Relaxed structures: Pm-3m YbHg(110) on Pnnm RuSb2(110)

3 cells of YbHg(110) on 2 of RuSb2(110), with [1-11] along [001]; the film is strained by +1.6% and +0.6% in the plane and −0.7% along its normal. The learned potential PET-MAD placed the film on the substrate, for up to three pairs of terminations. DFT then relaxed up to 6 Å on each side of the interface, with the rest of the substrate held and the rest of the film rigid, and the same atoms of each slab alone.

The interface (15 Hg, 20 Ru, 40 Sb and 15 Yb atoms), relaxed in r2SCAN+rVV10:
90
Lattice="6.4025 0 0 0 8.9645 0 0 0 48" pbc="T T F"
Sb 0.001 3.891 6.987
Sb 3.202 3.891 6.987
Sb 1.603 8.887 7.93
Sb 4.805 8.887 7.93
Ru 1.6 2.451 8.616
Ru 4.802 2.451 8.616
Ru 0 6.933 8.703
Ru 3.202 6.933 8.703
Sb 1.604 4.994 9.513
Sb 4.805 4.994 9.513
Sb 0.002 1.89 10.677
Sb 3.203 1.89 10.677
Sb 0 8.002 11.075
Sb 3.202 8.002 11.075
Sb 1.601 4.89 12.343
Sb 4.802 4.89 12.343
Ru 0 2.922 13.128
Ru 3.201 2.922 13.128
Ru 1.601 7.405 13.128
Ru 4.802 7.405 13.128
Sb 1.601 0.955 13.914
Sb 4.802 0.955 13.914
Sb 0 6.853 15.174
Sb 3.201 6.853 15.174
Sb 0 3.994 15.535
Sb 3.201 3.994 15.535
Sb 1.601 0.928 16.795
Sb 4.802 0.928 16.795
Ru 1.601 3.442 17.58
Ru 4.802 3.442 17.58
Ru 0 7.925 17.58
Ru 3.201 7.925 17.58
Sb 1.601 5.957 18.366
Sb 4.802 5.957 18.366
Sb 0 2.891 19.626
Sb 3.201 2.891 19.626
Sb 0 0.032 19.987
Sb 3.201 0.032 19.987
Sb 1.601 5.93 21.247
Sb 4.802 5.93 21.247
Ru 0 3.962 22.032
Ru 3.201 3.962 22.032
Ru 1.601 8.445 22.032
Ru 4.802 8.445 22.032
Sb 1.601 1.994 22.818
Sb 4.802 1.994 22.818
Sb 0 7.83 24.079
Sb 3.194 7.904 24.11
Sb 0.001 4.979 24.49
Sb 3.192 5.032 24.459
Sb 1.543 1.932 25.632
Sb 4.873 1.891 25.634
Ru 0.035 8.89 26.445
Ru 3.179 0.076 26.458
Ru 1.635 4.445 26.517
Ru 4.753 4.417 26.491
Sb 4.774 6.993 27.308
Sb 1.628 7.022 27.43
Sb 3.224 2.817 28
Sb 6.331 3.74 28.451
Yb 3.617 5.483 29.713
Yb 5.853 8.659 29.702
Hg 2.629 8.503 30.216
Yb 1.649 2.492 30.52
Hg 0.491 5.763 30.496
Hg 4.798 2.494 30.669
Hg 4.78 7.109 32.539
Hg 2.694 4.238 32.809
Hg 0.398 1.099 32.898
Yb 1.599 7.173 32.876
Yb 3.659 1.054 32.953
Yb 5.866 4.192 32.956
Yb 1.573 2.63 35.454
Hg 4.774 2.63 35.454
Hg 0.506 5.618 35.454
Yb 3.707 5.618 35.454
Hg 2.64 8.606 35.454
Yb 5.841 8.606 35.454
Yb 3.708 1.135 38.092
Yb 5.842 4.123 38.092
Yb 1.574 7.111 38.092
Hg 0.51 1.137 38.185
Hg 2.644 4.125 38.185
Hg 4.778 7.113 38.185
Hg 4.772 2.628 40.703
Hg 0.504 5.616 40.703
Hg 2.638 8.604 40.703
Yb 1.572 2.63 40.833
Yb 3.706 5.618 40.833
Yb 5.84 8.606 40.833

The slab of Pnnm RuSb2(110) alone (20 Ru and 40 Sb atoms), relaxed in r2SCAN+rVV10:
60
Lattice="6.4025 0 0 0 8.9645 0 0 0 34.56" pbc="T T F"
Sb 0.001 3.891 6.688
Sb 3.202 3.891 6.688
Sb 1.603 8.887 7.631
Sb 4.805 8.887 7.631
Ru 1.6 2.451 8.317
Ru 4.802 2.451 8.317
Ru 0 6.933 8.404
Ru 3.202 6.933 8.404
Sb 1.604 4.994 9.214
Sb 4.805 4.994 9.214
Sb 0.002 1.89 10.378
Sb 3.203 1.89 10.378
Sb 0 8.002 10.776
Sb 3.202 8.002 10.776
Sb 1.601 4.89 12.044
Sb 4.802 4.89 12.044
Ru 0 2.922 12.829
Ru 3.201 2.922 12.829
Ru 1.601 7.405 12.829
Ru 4.802 7.405 12.829
Sb 1.601 0.955 13.615
Sb 4.802 0.955 13.615
Sb 0 6.853 14.875
Sb 3.201 6.853 14.875
Sb 0 3.994 15.236
Sb 3.201 3.994 15.236
Sb 1.601 0.928 16.496
Sb 4.802 0.928 16.496
Ru 1.601 3.442 17.281
Ru 4.802 3.442 17.281
Ru 0 7.925 17.281
Ru 3.201 7.925 17.281
Sb 1.601 5.957 18.067
Sb 4.802 5.957 18.067
Sb 0 2.891 19.327
Sb 3.201 2.891 19.327
Sb 0 0.032 19.688
Sb 3.201 0.032 19.688
Sb 1.601 5.93 20.948
Sb 4.802 5.93 20.948
Ru 0 3.962 21.733
Ru 3.201 3.962 21.733
Ru 1.601 8.445 21.733
Ru 4.802 8.445 21.733
Sb 1.601 1.994 22.519
Sb 4.802 1.994 22.519
Sb 0 7.862 23.793
Sb 3.201 7.862 23.793
Sb 0.001 4.993 24.183
Sb 3.202 4.993 24.183
Sb 1.601 1.895 25.334
Sb 4.802 1.895 25.334
Ru 1.601 4.436 26.247
Ru 4.803 4.436 26.247
Ru 0.001 8.95 26.165
Ru 3.202 8.95 26.165
Sb 1.602 6.984 26.977
Sb 4.804 6.984 26.977
Sb 0.001 2.954 27.815
Sb 3.202 2.954 27.815

The strained slab of Pm-3m YbHg(110) alone (15 Hg and 15 Yb atoms), relaxed in r2SCAN+rVV10:
30
Lattice="6.4025 0 0 0 8.9645 0 0 0 24" pbc="T T F"
Yb 1.564 2.682 6.791
Yb 3.698 5.671 6.791
Yb 5.832 8.659 6.791
Hg 4.765 2.682 6.913
Hg 0.497 5.671 6.913
Hg 2.631 8.659 6.913
Hg 0.497 1.189 9.399
Yb 3.698 1.189 9.432
Hg 2.631 4.177 9.399
Yb 5.832 4.177 9.431
Yb 1.564 7.165 9.431
Hg 4.765 7.165 9.399
Yb 1.563 2.683 12.008
Hg 4.764 2.683 12.008
Hg 0.496 5.671 12.008
Yb 3.697 5.671 12.008
Hg 2.63 8.659 12.008
Yb 5.831 8.659 12.008
Yb 3.698 1.188 14.646
Yb 5.833 4.176 14.646
Yb 1.564 7.164 14.646
Hg 0.5 1.19 14.74
Hg 2.634 4.178 14.74
Hg 4.768 7.166 14.74
Hg 4.762 2.681 17.258
Hg 0.494 5.669 17.258
Hg 2.628 8.657 17.258
Yb 1.562 2.683 17.387
Yb 3.697 5.671 17.387
Yb 5.831 8.659 17.387
